Relaxed structures: P-3m1 ZrS2(0001) on P-3m1 MgO2H2(0001)

3 cells of ZrS2(0001) on 4 of MgO2H2(0001), with [01-10] along [11-20]; the film is strained by −2.1% and −2.1% in the plane and +2.4% along its normal. The learned potential PET-MAD placed the film on the substrate, for up to three pairs of terminations. DFT then relaxed up to 6 Å on each side of the interface, with the rest of the substrate held and the rest of the film rigid, and the same atoms of each slab alone.

The interface (32 H, 16 Mg, 32 O, 24 S and 12 Zr atoms), relaxed in r2SCAN+rVV10:
116
Lattice="6.2395 0 0 -3.1197 5.4035 0 0 0 56" pbc="T T F"
H 1.571 0.891 7.616
H 4.691 0.891 7.616
H 0.011 3.593 7.616
H 3.131 3.593 7.616
O 1.565 0.896 8.571
O 4.685 0.896 8.571
O 0.005 3.598 8.571
O 3.125 3.598 8.571
Mg -1.555 2.698 9.595
Mg 1.565 2.698 9.595
Mg -3.115 5.399 9.595
Mg 0.005 5.399 9.595
O 0.007 1.796 10.641
O 3.126 1.796 10.641
O -1.553 4.498 10.641
O 1.567 4.498 10.641
H 0.002 1.798 11.6
H 3.122 1.798 11.6
H -1.558 4.5 11.6
H 1.562 4.5 11.6
H 1.56 0.901 12.221
H 4.68 0.901 12.221
H 0 3.602 12.221
H 3.12 3.602 12.221
O 1.56 0.901 13.186
O 4.68 0.901 13.186
O 0 3.602 13.186
O 3.12 3.602 13.186
Mg 0 0 14.223
Mg 3.12 0 14.223
Mg -1.56 2.702 14.223
Mg 1.56 2.702 14.223
O 0 1.801 15.261
O 3.12 1.801 15.261
O -1.56 4.503 15.261
O 1.56 4.503 15.261
H 0 1.801 16.226
H 3.12 1.801 16.226
H -1.56 4.503 16.226
H 1.56 4.503 16.226
H 1.56 0.901 16.795
H 4.68 0.901 16.795
H 0 3.602 16.795
H 3.12 3.602 16.795
O 1.56 0.901 17.759
O 4.68 0.901 17.759
O 0 3.602 17.759
O 3.12 3.602 17.759
Mg 0 0 18.797
Mg 3.12 0 18.797
Mg -1.56 2.702 18.797
Mg 1.56 2.702 18.797
O 0 1.801 19.835
O 3.12 1.801 19.835
O -1.56 4.503 19.835
O 1.56 4.503 19.835
H 0.001 1.803 20.796
H 3.122 1.798 20.796
H -1.563 4.503 20.796
H 1.56 4.501 20.796
H 1.565 0.903 21.41
H 4.681 0.897 21.411
H 0.002 3.603 21.41
H 3.115 3.593 21.41
O 1.563 0.898 22.371
O 4.68 0.896 22.372
O 0.004 3.598 22.371
O 3.12 3.597 22.371
Mg 1.563 2.7 23.426
Mg 4.682 2.695 23.421
Mg -0.001 5.399 23.424
Mg 3.121 5.4 23.42
O 0.008 1.799 24.439
O -1.565 4.492 24.431
O 1.558 4.506 24.444
O 3.122 1.796 24.45
H 0.008 1.796 25.396
H 3.122 1.798 25.407
H -1.57 4.488 25.388
H 1.557 4.51 25.401
S 5.166 1.51 27.698
S 2.06 3.304 27.695
S -1.057 5.123 27.704
Zr 3.097 1.513 29.197
Zr -0.023 3.311 29.172
Zr 3.096 5.113 29.172
S 1.011 1.512 30.652
S 4.14 3.319 30.652
S 1.02 5.109 30.652
S 5.177 1.51 33.609
S 2.057 3.311 33.609
S -1.062 5.112 33.609
Zr 3.099 1.51 35.087
Zr -0.02 3.311 35.087
Zr 3.099 5.112 35.087
S 1.017 1.511 36.565
S 4.137 3.312 36.565
S 1.017 5.113 36.565
S 5.177 1.51 39.608
S 2.057 3.311 39.608
S -1.062 5.112 39.608
Zr 3.099 1.51 41.087
Zr -0.02 3.311 41.087
Zr 3.099 5.112 41.087
S 1.017 1.511 42.565
S 4.137 3.312 42.565
S 1.017 5.113 42.565
S 5.177 1.511 45.508
S 2.057 3.312 45.508
S -1.062 5.113 45.508
Zr 3.098 1.504 46.98
Zr -0.022 3.305 46.98
Zr 3.098 5.106 46.98
S 1.02 1.512 48.456
S 4.14 3.313 48.456
S 1.02 5.114 48.456

The strained slab of P-3m1 ZrS2(0001) alone (24 S and 12 Zr atoms), relaxed in r2SCAN+rVV10:
36
Lattice="6.2395 0 0 -3.1197 5.4035 0 0 0 34.56" pbc="T T F"
S 5.182 1.506 6.925
S 2.059 3.307 6.924
S -1.062 5.108 6.923
Zr 3.102 1.503 8.399
Zr -0.019 3.305 8.398
Zr 3.102 5.106 8.402
S 1.021 1.508 9.87
S 4.142 3.308 9.87
S 1.022 5.11 9.87
S 5.182 1.498 12.79
S 2.062 3.299 12.79
S -1.057 5.1 12.79
Zr 3.104 1.499 14.268
Zr -0.015 3.3 14.268
Zr 3.104 5.101 14.268
S 1.022 1.499 15.746
S 4.142 3.3 15.746
S 1.022 5.102 15.746
S 5.182 1.498 18.789
S 2.062 3.299 18.789
S -1.057 5.1 18.789
Zr 3.104 1.499 20.268
Zr -0.015 3.3 20.268
Zr 3.104 5.101 20.268
S 1.022 1.499 21.746
S 4.142 3.3 21.746
S 1.022 5.102 21.746
S 5.182 1.499 24.689
S 2.062 3.301 24.689
S -1.057 5.102 24.689
Zr 3.103 1.492 26.16
Zr -0.017 3.294 26.16
Zr 3.103 5.095 26.16
S 1.025 1.501 27.637
S 4.145 3.302 27.637
S 1.025 5.103 27.637
